Relaxed point defects in Cd4BeSe5 (I-4)

Each is one defect in a periodic cell, named by the atoms that it adds and removes. Nearby atoms may have rearranged, and its site needn't be the most stable one. Unless it was free, the lattice is the bulk crystal's, which may come from another functional.

One Se vacancy (Be5Cd20Se24, charge +2), relaxed in r2SCAN+rVV10:
49
Lattice="0 9.2909 -5.9295 9.2909 0 -5.9295 -4.6455 -4.6455 -8.8942" pbc="T T T"
Cd 3.71 1.923 -17.855
Se -0.013 4.637 -16.323
Se 5.393 2.962 -16.098
Cd 2.332 -1.163 -15.123
Cd 0.907 2.722 -14.808
Be 4.652 4.643 -14.783
Se 2.963 3.827 -13.553
Se -2.965 5.465 -13.577
Se 6.32 5.464 -13.572
Se 0.823 -1.69 -13.118
Se -0.808 1.66 -13.138
Cd 1.94 -3.749 -11.868
Be 0.01 0.005 -11.906
Cd -1.956 3.678 -11.889
Cd 7.334 3.741 -11.892
Cd 1.911 5.62 -11.861
Cd 5.597 7.331 -11.846
Be 9.271 9.282 -11.846
Cd 5.819 -2.329 -11.554
Cd 3.477 2.319 -11.541
Se -1.634 -0.855 -10.631
Se 1.679 0.758 -10.573
Se 7.622 8.49 -10.594
Se -0.019 4.618 -10.37
Se 3.831 6.303 -10.189
Se 3.788 -3.008 -10.129
Se 5.519 2.991 -10.123
Cd -2.309 1.179 -9.208
Cd -0.906 -2.713 -8.898
Cd 6.617 0.926 -8.852
Be 4.655 4.683 -8.902
Cd -0.911 6.6 -8.875
Cd 2.697 8.319 -8.909
Cd 2.746 -0.932 -8.84
Cd 0.988 2.712 -8.845
Se 3.009 3.858 -7.611
Se 6.312 5.52 -7.642
Se 4.672 0.027 -7.37
Se 0.801 -1.667 -7.222
Se -0.812 1.676 -7.186
Se 8.566 1.706 -7.195
Se 0.802 7.65 -7.202
Be 0.016 -0.02 -5.963
Cd 1.946 5.62 -5.963
Cd 3.637 1.948 -5.898
Se -1.674 -0.768 -4.665
Se 1.65 0.769 -4.657
Se 0.012 4.639 -4.493
Cd 0.962 2.713 -3.032

One Se vacancy (Be5Cd20Se24, charge -2), loosely relaxed in r2SCAN+rVV10:
49
Lattice="0 9.2909 -5.9295 9.2909 0 -5.9295 -4.6455 -4.6455 -8.8942" pbc="T T T"
Cd 3.641 1.932 -17.716
Se 1.814 0.606 -16.307
Se 0.006 4.617 -16.232
Se 5.458 2.995 -16.116
Be 4.626 4.666 -14.87
Cd 1.014 2.622 -14.785
Cd 3.008 -1.103 -14.28
Cd 6.256 1.104 -14.277
Se 6.336 5.425 -13.558
Se -3.033 5.519 -13.561
Se 3.034 3.795 -13.53
Se 0.595 -1.679 -13.059
Se -0.84 1.696 -13.112
Cd 5 -1.547 -12.437
Cd 4.299 1.593 -12.395
Cd 7.383 3.621 -11.87
Cd -1.978 3.778 -11.891
Cd 2.03 5.551 -11.855
Cd 5.629 7.344 -11.874
Cd 1.932 -3.631 -11.818
Be -0.057 0.036 -11.749
Se 1.872 0.822 -10.814
Se 7.617 8.501 -10.552
Se 0.023 4.658 -10.392
Se -1.771 -0.581 -10.342
Se 3.911 -2.914 -10.214
Se 5.423 2.966 -10.202
Se 3.936 6.294 -10.117
Cd 1.115 2.641 -9.056
Cd 2.672 -0.925 -8.975
Cd 6.609 0.934 -8.997
Cd -1.074 6.666 -9.049
Cd -0.98 -2.649 -8.878
Cd 2.719 8.305 -8.861
Be 4.774 4.61 -8.803
Se 3.007 3.864 -7.618
Se 4.647 -0.008 -7.436
Se -0.601 1.698 -7.263
Se 0.722 7.578 -7.262
Se 0.853 -1.689 -7.189
Se 8.452 1.636 -7.246
Be -0.044 -0.011 -5.928
Cd 3.62 1.903 -5.94
Cd 1.919 5.602 -5.932
Se -1.89 -0.835 -4.902
Se 1.621 0.765 -4.581
Se 0.001 4.64 -4.411
Cd 1.029 2.739 -2.852
Be 0.005 0.003 -0.046

One Se vacancy (Be5Cd20Se24, charge -1, atomic moments summing to 0.5 μB), relaxed in r2SCAN+rVV10:
49
Lattice="0 9.2909 -5.9295 9.2909 0 -5.9295 -4.6455 -4.6455 -8.8942" pbc="T T T"
Cd 3.646 1.924 -17.742
Se -0.01 4.618 -16.233
Se 5.452 2.952 -16.093
Be 4.645 4.662 -14.883
Be 4.644 -4.615 -14.829
Cd 1.005 2.621 -14.805
Cd 2.991 -0.995 -14.373
Se 6.331 5.43 -13.567
Se 3.065 3.749 -13.548
Se 0.69 -1.657 -13.068
Se -0.835 1.704 -13.114
Cd 5.149 -1.453 -12.351
Cd 4.138 1.504 -12.349
Cd 7.376 3.65 -11.87
Cd -1.986 3.774 -11.87
Cd 2.039 5.52 -11.868
Cd 5.628 7.341 -11.869
Cd 1.925 -3.658 -11.799
Be -0.035 0.046 -11.768
Se 1.848 0.83 -10.763
Se 7.613 8.504 -10.544
Se -1.751 -0.629 -10.382
Se 0.022 4.664 -10.393
Se 3.927 -2.896 -10.254
Se 5.396 2.911 -10.267
Se 3.925 6.282 -10.128
Cd 2.682 -0.939 -8.956
Cd 1.056 2.653 -9.015
Cd -1.048 6.662 -9.014
Cd -0.98 -2.665 -8.857
Cd 6.612 0.969 -8.947
Be 4.73 4.574 -8.855
Cd 2.712 8.302 -8.877
Cd -3.032 0.994 -8.454
Se -3.061 -3.718 -7.576
Se 2.995 3.842 -7.618
Se 6.432 5.258 -7.466
Se 4.652 -0.005 -7.426
Se -0.697 1.669 -7.265
Se 0.854 -1.7 -7.183
Se 8.469 1.695 -7.19
Se 0.732 7.621 -7.238
Be -0.031 -0.009 -5.926
Cd 3.669 1.92 -5.923
Cd 1.932 5.613 -5.948
Se -1.852 -0.805 -4.837
Se 1.642 0.781 -4.602
Se 0.01 4.638 -4.43
Cd 1.021 2.73 -2.884

One interstitial Se atom (Be5Cd20Se26, charge -2), relaxed in r2SCAN+rVV10:
51
Lattice="0 9.2909 -5.9295 9.2909 0 -5.9295 -4.6455 -4.6455 -8.8942" pbc="T T T"
Cd 3.744 2.058 -17.639
Se 0.001 4.663 -16.308
Se 5.547 3.082 -16.062
Be 4.637 -4.52 -14.817
Cd 2.614 -0.896 -14.823
Cd 0.806 2.68 -14.796
Be 4.56 4.713 -14.849
Se 2.934 3.753 -13.666
Se 6.043 5.494 -13.512
Se 4.594 -0.012 -13.341
Se -0.893 1.551 -13.173
Se 0.756 -1.697 -13.132
Cd -1.995 3.669 -12.036
Cd 2.136 5.555 -11.95
Cd 1.933 -3.701 -11.898
Be -0.016 -0.039 -11.854
Cd 3.706 1.983 -11.88
Cd 7.479 3.63 -11.854
Cd 5.629 -1.873 -11.79
Cd 5.585 7.384 -11.822
Se 0.029 4.633 -10.812
Se 1.666 0.823 -10.631
Se 7.646 8.493 -10.566
Se -1.617 -0.85 -10.529
Se 5.527 2.97 -10.261
Se 3.786 -2.93 -10.223
Se 3.873 6.324 -10.123
Cd 0.952 2.763 -8.983
Cd 2.708 -0.884 -8.927
Cd -2.753 0.927 -8.923
Cd 6.606 0.966 -8.917
Be 4.792 4.62 -8.927
Cd -0.985 6.435 -8.884
Cd 2.675 8.355 -8.886
Cd -0.889 -2.713 -8.811
Se 3.227 3.802 -7.71
Se -3.014 -3.722 -7.601
Se 6.335 5.528 -7.601
Se 4.663 0.016 -7.429
Se 0.004 4.576 -7.437
Se 0.921 -1.72 -7.203
Se -0.851 1.352 -7.219
Se 8.411 1.73 -7.161
Se 0.825 7.853 -7.152
Cd 3.655 1.957 -5.969
Be -0.013 -0.143 -5.93
Cd 1.812 5.55 -5.919
Se 1.66 0.789 -4.678
Se -1.624 -0.879 -4.545
Se -0.015 4.63 -4.034
Cd 1.007 2.599 -2.851

One interstitial Se atom (Be5Cd20Se26, charge -1, atomic moments summing to 0.7 μB), loosely relaxed in r2SCAN+rVV10:
51
Lattice="0 9.2909 -5.9295 9.2909 0 -5.9295 -4.6455 -4.6455 -8.8942" pbc="T T T"
Cd 3.722 2.05 -17.727
Se 0.014 4.669 -16.312
Se 5.489 3.03 -16.057
Be 4.672 -4.489 -14.806
Cd 2.612 -0.897 -14.808
Cd 0.846 2.689 -14.819
Be 4.547 4.679 -14.827
Se 2.914 3.767 -13.609
Se -2.974 5.543 -13.488
Se 6.039 5.497 -13.489
Se 4.584 -0.021 -13.318
Se 0.745 -1.695 -13.135
Se -0.851 1.608 -13.144
Cd 7.373 3.583 -11.962
Cd 1.943 -3.685 -11.893
Be -0.029 -0.04 -11.862
Cd 3.695 1.969 -11.858
Cd -1.984 3.665 -11.927
Cd 2.106 5.558 -11.877
Cd 5.618 -1.886 -11.779
Cd 5.583 7.404 -11.797
Se -1.676 -0.845 -10.582
Se 1.673 0.766 -10.623
Se 0.045 4.616 -10.587
Se 7.654 8.529 -10.591
Se 5.528 2.952 -10.256
Se 3.799 -2.958 -10.203
Se 3.876 6.334 -10.109
Cd -0.926 -2.703 -8.856
Cd 2.703 -0.937 -8.898
Cd -2.79 0.889 -8.93
Cd 6.617 0.972 -8.884
Cd 1.014 2.625 -8.902
Be 4.804 4.628 -8.949
Cd 2.701 8.39 -8.904
Cd -1.032 6.562 -8.79
Se 3.244 3.797 -7.714
Se 6.359 5.513 -7.621
Se 0.045 4.595 -7.45
Se 4.662 0.003 -7.434
Se -0.857 1.348 -7.25
Se 0.875 -1.761 -7.194
Se 8.455 1.767 -7.171
Se 0.849 7.887 -7.166
Cd 3.666 1.942 -5.973
Cd 1.944 5.637 -6.001
Be -0.018 -0.149 -5.939
Se 1.656 0.786 -4.711
Se -1.639 -0.851 -4.559
Se -0.041 4.656 -4.27
Cd 0.965 2.63 -2.962

Se in place of one Cd atom (Be5Cd19Se26, charge +1, atomic moments summing to 0.7 μB), loosely relaxed in r2SCAN+rVV10:
50
Lattice="0 9.2909 -5.9295 9.2909 0 -5.9295 -4.6455 -4.6455 -8.8942" pbc="T T T"
Cd 3.674 1.946 -17.813
Se -0.005 4.623 -16.325
Se 5.405 2.99 -16.11
Cd 2.591 -1.038 -14.886
Cd 0.95 2.7 -14.822
Be 4.628 4.652 -14.797
Se -2.991 5.429 -13.677
Se 2.997 3.769 -13.527
Se 6.296 5.429 -13.515
Se 4.688 -0.016 -13.441
Se 0.797 -1.664 -13.101
Se -0.812 1.72 -13.129
Se 5.872 -1.779 -12.276
Be -0.002 0.036 -11.874
Cd 7.351 3.686 -11.856
Cd 1.957 5.543 -11.854
Cd 1.986 -3.663 -11.806
Cd 3.664 1.92 -11.765
Cd -1.968 3.725 -11.826
Cd 5.583 7.337 -11.832
Se -1.667 -0.786 -10.613
Se 1.666 0.756 -10.552
Se 7.586 8.517 -10.565
Se -0.009 4.64 -10.357
Se 5.44 2.986 -10.168
Se 3.833 6.3 -10.161
Se 3.867 -2.98 -10.124
Cd -0.861 -2.663 -8.964
Cd -2.58 1.051 -8.988
Cd 6.504 0.976 -8.852
Cd 0.989 2.695 -8.877
Be 4.632 4.653 -8.882
Cd -0.997 6.554 -8.864
Cd 2.678 8.315 -8.899
Cd 2.691 -1.001 -8.846
Se 2.98 3.86 -7.594
Se 6.319 5.446 -7.615
Se 4.609 0 -7.36
Se 0.775 -1.711 -7.159
Se -0.78 1.669 -7.197
Se 8.48 1.667 -7.241
Se 0.772 7.621 -7.199
Be 9.169 -0.029 -5.99
Be -0.001 -0.002 -5.92
Cd 3.678 1.967 -5.894
Cd 1.944 5.611 -5.92
Se -1.647 -0.742 -4.577
Se 1.661 0.782 -4.647
Se 0 4.647 -4.449
Cd 0.957 2.702 -2.985

Cd in place of one Se atom (Be5Cd21Se24, charge +2), loosely relaxed in r2SCAN+rVV10:
50
Lattice="0 9.2909 -5.9295 9.2909 0 -5.9295 -4.6455 -4.6455 -8.8942" pbc="T T T"
Cd 3.666 2.027 -17.809
Se 0.013 4.618 -16.311
Se 5.431 2.962 -16.101
Cd 2.687 -1.01 -14.807
Cd 0.967 2.739 -14.776
Be 4.665 4.621 -14.83
Se -2.951 5.408 -13.576
Se 3 3.885 -13.505
Se 6.29 5.455 -13.512
Se 4.709 -0.09 -13.393
Se 0.82 -1.67 -13.104
Se -0.783 1.647 -13.145
Cd 3.516 1.773 -12.1
Cd 7.572 3.718 -12.08
Cd 5.604 -2.037 -11.866
Be 0 -0.007 -11.859
Cd -1.973 3.652 -11.886
Cd 5.636 7.434 -11.879
Cd 1.958 -3.684 -11.827
Cd 1.878 5.601 -11.83
Se -1.651 -0.823 -10.597
Se 1.683 0.764 -10.562
Se 7.627 8.551 -10.597
Se -0.047 4.62 -10.38
Se 3.875 -3.002 -10.152
Se 3.854 6.358 -10.211
Cd 5.339 3.121 -10.05
Cd -2.691 0.941 -8.966
Cd -0.944 -2.715 -8.902
Cd 2.716 -1.008 -8.903
Cd 0.955 2.701 -8.942
Cd -0.954 6.567 -8.891
Cd 2.675 8.391 -8.886
Cd 6.76 0.683 -8.819
Be 4.401 5.167 -8.512
Se 2.95 3.871 -7.598
Se 6.333 5.433 -7.611
Se 4.64 0.077 -7.469
Se -0.767 1.598 -7.271
Se 0.814 -1.689 -7.228
Se 8.533 1.685 -7.222
Se 0.789 7.61 -7.223
Be 0.052 -0.024 -5.958
Cd 3.734 1.98 -5.885
Cd 1.886 5.639 -5.856
Be 0.024 9.288 -5.943
Se -1.637 -0.859 -4.731
Se 1.696 0.799 -4.695
Se -0.06 4.635 -4.388
Cd 1.006 2.673 -2.987

Cd in place of one Se atom (Be5Cd21Se24, charge +4), relaxed in r2SCAN+rVV10:
50
Lattice="0 9.2909 -5.9295 9.2909 0 -5.9295 -4.6455 -4.6455 -8.8942" pbc="T T T"
Cd 3.639 2.086 -17.806
Se 0.002 4.674 -16.343
Se 5.439 2.966 -16.12
Se 3.932 6.256 -16.133
Cd 2.704 -0.968 -14.887
Cd 0.971 2.782 -14.872
Be 4.686 4.605 -14.858
Se 2.988 3.932 -13.561
Se -2.906 5.415 -13.589
Se 6.303 5.509 -13.569
Se 4.714 -0.119 -13.41
Se -0.723 1.707 -13.151
Se 0.92 -1.599 -13.079
Cd 3.312 1.709 -12.389
Cd 7.744 3.879 -12.21
Be -0.115 -0.026 -11.964
Cd 5.64 -2.04 -11.896
Cd -1.987 3.678 -11.888
Cd 1.91 5.604 -11.851
Cd 1.962 -3.678 -11.82
Cd 5.757 7.243 -11.703
Se -1.617 -0.786 -10.588
Se 7.651 8.612 -10.618
Se 1.766 0.756 -10.488
Se -0.04 4.66 -10.438
Se 3.818 6.365 -10.201
Cd -2.741 0.948 -8.991
Cd 3.607 1.849 -8.966
Cd 0.656 2.728 -8.959
Be -4.566 -4.617 -8.914
Cd -0.918 -2.692 -8.904
Cd -0.924 6.59 -8.937
Cd 2.687 8.405 -8.893
Cd 2.769 -1.239 -8.809
Cd 7.006 0.481 -8.665
Be 4.414 5.195 -8.52
Se 2.901 3.937 -7.562
Se 6.332 5.459 -7.638
Se 4.735 0.103 -7.413
Se 0.814 -1.675 -7.205
Se -0.862 1.59 -7.224
Se 8.633 1.734 -7.185
Se 0.792 7.629 -7.242
Be 0.088 0.007 -5.954
Cd 3.753 2.06 -5.712
Cd 1.805 5.816 -5.671
Se -1.618 -0.849 -4.773
Se 1.712 0.819 -4.697
Se -0.088 4.644 -4.328
Cd 1.06 2.692 -2.991

Cd in place of one Se atom (Be5Cd21Se24, charge -2), relaxed in r2SCAN+rVV10:
50
Lattice="0 9.2909 -5.9295 9.2909 0 -5.9295 -4.6455 -4.6455 -8.8942" pbc="T T T"
Cd 3.694 1.95 -17.684
Se 0.075 4.557 -16.199
Se 5.45 2.857 -15.95
Be 4.677 4.785 -15.049
Cd 2.686 -1.191 -14.721
Cd 1.122 2.599 -14.63
Cd 6.19 0.699 -14.006
Se 2.86 4.415 -13.775
Se -2.936 5.243 -13.591
Se 6.348 5.425 -13.577
Se 0.561 -1.876 -13.097
Se -0.757 1.578 -13.07
Cd 3.472 0.42 -12.795
Cd 5.567 -1.641 -12.65
Cd 4.629 2.794 -12.617
Cd 5.628 7.342 -11.894
Cd 1.979 -3.712 -11.806
Be -0.076 -0.163 -11.758
Cd -2.023 3.539 -11.789
Cd 7.534 3.707 -11.83
Cd 1.894 5.755 -11.729
Se 1.724 0.609 -10.646
Se 7.635 8.437 -10.569
Se 4.108 -2.837 -10.501
Se -1.76 -0.688 -10.394
Se 0.002 4.549 -10.394
Se 5.566 3.103 -10.092
Se 3.897 6.368 -10.137
Cd 2.718 -1.171 -8.967
Cd 6.582 0.9 -9.021
Cd 1.074 2.56 -9.009
Cd -0.956 6.586 -9.009
Cd -0.98 -2.712 -8.905
Be 4.711 4.712 -8.845
Cd 2.757 8.392 -8.821
Se 2.998 3.845 -7.666
Se 4.63 -0.053 -7.493
Se 6.348 5.398 -7.519
Se 8.477 1.539 -7.253
Se 0.797 7.516 -7.258
Se 0.774 -1.614 -7.205
Se -0.684 1.704 -7.227
Cd 3.57 1.853 -6.016
Be 0.027 9.18 -5.962
Be -0.031 0.037 -5.898
Cd 2.025 5.578 -5.925
Se -1.731 -0.861 -4.764
Se 1.629 0.771 -4.589
Se 0.103 4.682 -4.367
Cd 1.037 2.704 -2.859

Cd in place of one Se atom (Be5Cd21Se24, charge -4), relaxed in r2SCAN+rVV10:
50
Lattice="0 9.2909 -5.9295 9.2909 0 -5.9295 -4.6455 -4.6455 -8.8942" pbc="T T T"
Cd 3.643 1.911 -17.761
Se 1.561 0.928 -16.401
Se -0.02 4.699 -16.325
Se 5.402 2.972 -16.068
Cd 2.599 -1.088 -15.034
Be -4.597 4.626 -14.755
Be 4.685 4.736 -14.801
Cd 0.906 2.804 -14.716
Se 2.945 4.007 -13.612
Se 4.547 -0.1 -13.53
Se -2.878 5.376 -13.51
Se 6.355 5.285 -13.435
Se 0.761 -1.7 -13.194
Se -0.83 1.681 -13.071
Cd 5.654 -1.88 -11.975
Cd 4.129 2.144 -12.021
Cd 1.968 -3.655 -11.862
Be 0.055 0.006 -11.879
Cd 5.555 7.311 -11.919
Cd 2.022 5.643 -11.78
Cd 6.866 2.893 -11.724
Cd -1.906 3.684 -11.724
Se 1.857 0.815 -10.816
Se -1.659 -0.794 -10.643
Se 7.618 8.494 -10.561
Se 0.086 4.616 -10.303
Se 3.947 -2.933 -10.248
Se 3.812 6.493 -10.046
Cd 5.111 2.985 -9.598
Cd 6.946 1.068 -9.302
Cd 2.865 -0.819 -9.005
Cd 1.217 2.609 -8.98
Cd -0.928 -2.645 -8.891
Cd -2.694 0.924 -8.888
Cd 2.578 8.493 -8.879
Cd -1.018 6.515 -8.773
Be 4.364 4.916 -8.595
Se 4.874 0.018 -7.541
Se -0.636 1.572 -7.37
Se 0.982 -1.696 -7.338
Se 2.744 4.082 -7.343
Se 8.637 1.576 -7.185
Se 0.778 7.621 -7.151
Be 0.107 -0.085 -6.083
Cd 3.734 1.929 -6.131
Cd 1.613 5.647 -5.555
Se -1.464 -1.052 -4.816
Se 1.676 0.872 -4.765
Se -0.468 4.503 -4.469
Cd 0.903 2.778 -3.042

Cd in place of one Se atom (Be5Cd21Se24, charge +3, atomic moments summing to 0.5 μB), relaxed in r2SCAN+rVV10:
50
Lattice="0 9.2909 -5.9295 9.2909 0 -5.9295 -4.6455 -4.6455 -8.8942" pbc="T T T"
Cd 3.645 2.054 -17.804
Se 0.005 4.636 -16.304
Se 5.425 2.975 -16.111
Cd 2.666 -0.977 -14.831
Cd 0.983 2.735 -14.819
Be 4.658 4.628 -14.847
Be -4.6 4.651 -14.831
Se -2.939 5.405 -13.568
Se 6.282 5.509 -13.553
Se 2.99 3.908 -13.534
Se 4.7 -0.102 -13.415
Se 0.852 -1.643 -13.081
Se -0.744 1.674 -13.137
Cd 3.545 1.804 -12.186
Cd 7.7 3.853 -12.196
Cd 5.589 -2.037 -11.886
Be -0.019 -0.001 -11.877
Cd -1.972 3.662 -11.876
Cd 1.947 -3.684 -11.81
Cd 1.88 5.59 -11.84
Cd 5.678 7.354 -11.791
Se -1.631 -0.8 -10.589
Se 7.625 8.583 -10.602
Se 1.721 0.778 -10.526
Se -0.04 4.623 -10.385
Se 3.88 -2.996 -10.164
Se 3.819 6.365 -10.213
Cd 4.17 2.089 -9.344
Cd -2.722 0.95 -8.985
Cd -0.952 -2.707 -8.9
Cd 2.675 -1.099 -8.868
Cd 0.835 2.7 -8.917
Cd -0.938 6.585 -8.926
Cd 2.688 8.388 -8.876
Cd 6.902 0.56 -8.709
Be 4.419 5.159 -8.552
Se 2.937 3.872 -7.588
Se 6.327 5.436 -7.634
Se 4.632 0.115 -7.45
Se 0.786 -1.691 -7.196
Se -0.83 1.6 -7.241
Se 8.577 1.715 -7.177
Se 0.785 7.613 -7.226
Be 0.046 -0.007 -5.947
Cd 3.705 2.007 -5.76
Cd 1.861 5.73 -5.757
Se -1.656 -0.855 -4.753
Se 1.672 0.799 -4.667
Se -0.069 4.641 -4.36
Cd 1.023 2.69 -2.969

Cd in place of one Se atom (Be5Cd21Se24, charge -1, atomic moments summing to 0.5 μB), relaxed in r2SCAN+rVV10:
50
Lattice="0 9.2909 -5.9295 9.2909 0 -5.9295 -4.6455 -4.6455 -8.8942" pbc="T T T"
Cd 3.67 1.948 -17.701
Se 1.741 0.719 -16.36
Se 0.046 4.569 -16.235
Se 5.444 2.902 -16.011
Be 4.657 4.754 -15.007
Cd 2.68 -1.255 -14.686
Cd 1.025 2.613 -14.687
Cd 6.195 0.867 -14.129
Se 2.864 4.267 -13.727
Se -2.939 5.294 -13.635
Se 6.336 5.398 -13.56
Se 0.548 -1.826 -13.064
Se -0.799 1.605 -13.079
Cd 3.656 0.297 -12.732
Cd 4.678 2.774 -12.552
Cd 5.52 -1.758 -12.498
Cd 5.628 7.329 -11.885
Cd 1.961 -3.706 -11.821
Cd -2.011 3.608 -11.822
Cd 7.577 3.689 -11.835
Be -0.085 -0.091 -11.745
Cd 1.94 5.723 -11.742
Se 1.786 0.677 -10.737
Se 7.629 8.453 -10.57
Se 4.039 -2.866 -10.416
Se 0.006 4.575 -10.405
Se -1.787 -0.648 -10.341
Se 5.598 3.101 -10.079
Se 3.918 6.347 -10.116
Cd 2.703 -1.079 -8.974
Cd 6.566 0.875 -9.023
Cd 1.098 2.596 -9.038
Cd -0.997 6.579 -9.017
Cd -0.938 -2.699 -8.922
Be 4.732 4.697 -8.81
Cd 2.726 8.36 -8.844
Se 3.006 3.836 -7.652
Se 4.633 -0.05 -7.472
Se 8.467 1.536 -7.274
Se -0.669 1.678 -7.267
Se 0.762 7.523 -7.271
Se 0.805 -1.636 -7.211
Cd 3.579 1.855 -5.994
Be 0.003 9.19 -5.981
Be -0.02 0.02 -5.926
Cd 1.997 5.583 -5.948
Se -1.763 -0.864 -4.816
Se 1.618 0.774 -4.591
Se 0.108 4.682 -4.36
Cd 1.038 2.71 -2.854

Cd in place of one Se atom (Be5Cd21Se24, charge -3, atomic moments summing to 0.5 μB), relaxed in r2SCAN+rVV10:
50
Lattice="0 9.2909 -5.9295 9.2909 0 -5.9295 -4.6455 -4.6455 -8.8942" pbc="T T T"
Cd 3.612 1.921 -17.749
Se -0.025 4.698 -16.342
Se 5.395 2.969 -16.076
Cd 2.611 -1.067 -15.009
Be -4.59 4.624 -14.758
Be 4.675 4.726 -14.808
Cd 0.883 2.808 -14.728
Se 2.926 3.996 -13.624
Se 4.556 -0.091 -13.51
Se -2.878 5.383 -13.507
Se 6.333 5.285 -13.416
Se 0.771 -1.694 -13.188
Se -0.845 1.675 -13.083
Cd 5.656 -1.884 -11.961
Cd 4.126 2.167 -12.04
Cd 1.975 -3.652 -11.858
Be 0.059 0.012 -11.875
Cd 5.569 7.35 -11.941
Cd 1.999 5.623 -11.791
Cd 6.895 2.87 -11.718
Cd -1.916 3.682 -11.735
Se 1.861 0.814 -10.8
Se -1.648 -0.794 -10.637
Se 7.615 8.497 -10.566
Se 0.068 4.614 -10.309
Se 3.94 -2.931 -10.236
Se 3.818 6.471 -10.086
Cd 5.118 2.975 -9.608
Cd 7.045 1.129 -9.294
Cd 2.858 -0.829 -8.986
Cd 1.177 2.606 -8.994
Cd -0.927 -2.654 -8.893
Cd -2.705 0.918 -8.898
Cd 2.591 8.468 -8.896
Cd -1.023 6.492 -8.761
Be 4.351 4.9 -8.601
Se 4.882 0.071 -7.573
Se 6.188 5.562 -7.503
Se -0.649 1.553 -7.37
Se 2.739 4.036 -7.361
Se 0.971 -1.698 -7.324
Se 8.66 1.605 -7.162
Se 0.782 7.62 -7.164
Be 0.093 -0.092 -6.067
Cd 3.735 1.92 -6.091
Cd 1.633 5.636 -5.603
Se -1.478 -1.043 -4.776
Se 1.669 0.865 -4.752
Se -0.422 4.533 -4.459
Cd 0.923 2.787 -3.037

Be in place of one Se atom (Be6Cd20Se24, charge +2), relaxed in r2SCAN+rVV10:
50
Lattice="0 9.2909 -5.9295 9.2909 0 -5.9295 -4.6455 -4.6455 -8.8942" pbc="T T T"
Cd 3.665 1.899 -17.84
Se 1.836 0.664 -16.392
Se -0.052 4.593 -16.259
Se 5.413 2.986 -16.148
Cd 0.979 2.629 -14.852
Be 4.703 4.656 -14.834
Cd 3.127 -0.901 -14.619
Se 3.032 3.794 -13.592
Se 6.353 5.452 -13.587
Se 0.892 -1.643 -13.092
Se -0.795 1.75 -13.092
Cd 5.135 -1.49 -12.23
Be 2.581 -0.701 -12.063
Be -0.069 0.025 -11.881
Cd 3.767 1.994 -11.862
Cd 7.382 3.719 -11.903
Cd -1.991 3.852 -11.906
Cd 1.93 -3.856 -11.77
Cd 2.061 5.544 -11.825
Cd 5.666 7.3 -11.821
Se -1.638 -0.864 -10.589
Se 1.757 0.711 -10.597
Se 7.655 8.5 -10.581
Se 0.033 4.642 -10.402
Se 3.877 -2.925 -10.227
Se 5.519 2.931 -10.185
Se 3.95 6.261 -10.113
Cd -2.341 1.201 -9.207
Cd -1.021 6.67 -9.031
Be -4.607 -4.61 -8.906
Cd 6.68 0.909 -8.928
Cd 2.697 8.251 -8.891
Cd -0.956 -2.748 -8.823
Be 4.78 4.598 -8.85
Cd 2.755 -1.07 -8.713
Cd 0.999 2.935 -8.719
Se -3.087 -3.651 -7.566
Se 3.104 3.886 -7.52
Se 4.747 -0.029 -7.394
Se 0.73 7.635 -7.251
Se -0.745 1.649 -7.229
Se 8.517 1.704 -7.194
Se 0.802 -1.746 -7.145
Cd 3.577 1.811 -6.021
Be -0.038 -0.07 -5.919
Cd 1.959 5.704 -5.919
Se -1.879 -0.814 -4.856
Se 1.641 0.73 -4.629
Se 0.044 4.63 -4.488
Cd 0.95 2.688 -2.997

Be in place of one Se atom (Be6Cd20Se24, charge +4), relaxed in r2SCAN+rVV10:
50
Lattice="0 9.2909 -5.9295 9.2909 0 -5.9295 -4.6455 -4.6455 -8.8942" pbc="T T T"
Cd 3.779 1.966 -17.895
Se 0.04 4.426 -16.451
Se 5.428 2.86 -16.107
Se 3.88 6.179 -16.141
Be 4.673 4.536 -14.888
Cd 2.795 -1.152 -14.734
Cd 0.949 2.783 -14.503
Se -2.927 5.278 -13.596
Se 6.286 5.38 -13.588
Se 4.788 -0.146 -13.407
Se 3.077 3.867 -13.434
Se 0.809 -1.71 -13.187
Se -0.842 1.564 -13.108
Cd 3.389 1.618 -12.223
Cd 5.663 7.336 -11.988
Cd 2.007 -3.655 -11.927
Cd 5.629 -2.139 -11.893
Be 0.005 -0.093 -11.877
Cd 1.777 5.542 -11.892
Cd -1.954 3.596 -11.829
Se -1.647 -0.972 -10.678
Se 1.679 0.645 -10.604
Se 7.595 8.478 -10.629
Se 0.006 4.525 -10.351
Se 3.907 6.333 -10.119
Cd -2.649 0.834 -9.066
Cd 2.754 -1.114 -8.986
Cd 1.007 2.558 -8.972
Cd -0.966 6.502 -8.963
Cd 2.407 8.384 -8.895
Cd -1.037 -2.692 -8.844
Cd 6.823 0.436 -8.72
Be 4.407 4.909 -8.553
Be 5.167 7.222 -8.539
Se 2.937 3.743 -7.606
Se 6.268 5.547 -7.61
Se 4.624 -0.033 -7.512
Se 0.846 -1.745 -7.299
Se -0.768 1.492 -7.343
Se 8.569 1.621 -7.248
Se 0.716 7.484 -7.183
Cd -1.558 3.716 -6.365
Be 0.045 -0.096 -6.014
Be 0.023 9.223 -5.962
Cd 3.765 1.866 -5.947
Cd 1.896 5.506 -5.874
Se -1.632 -0.924 -4.787
Se 1.686 0.748 -4.789
Se -0.1 4.541 -4.431
Cd 0.985 2.596 -3.07
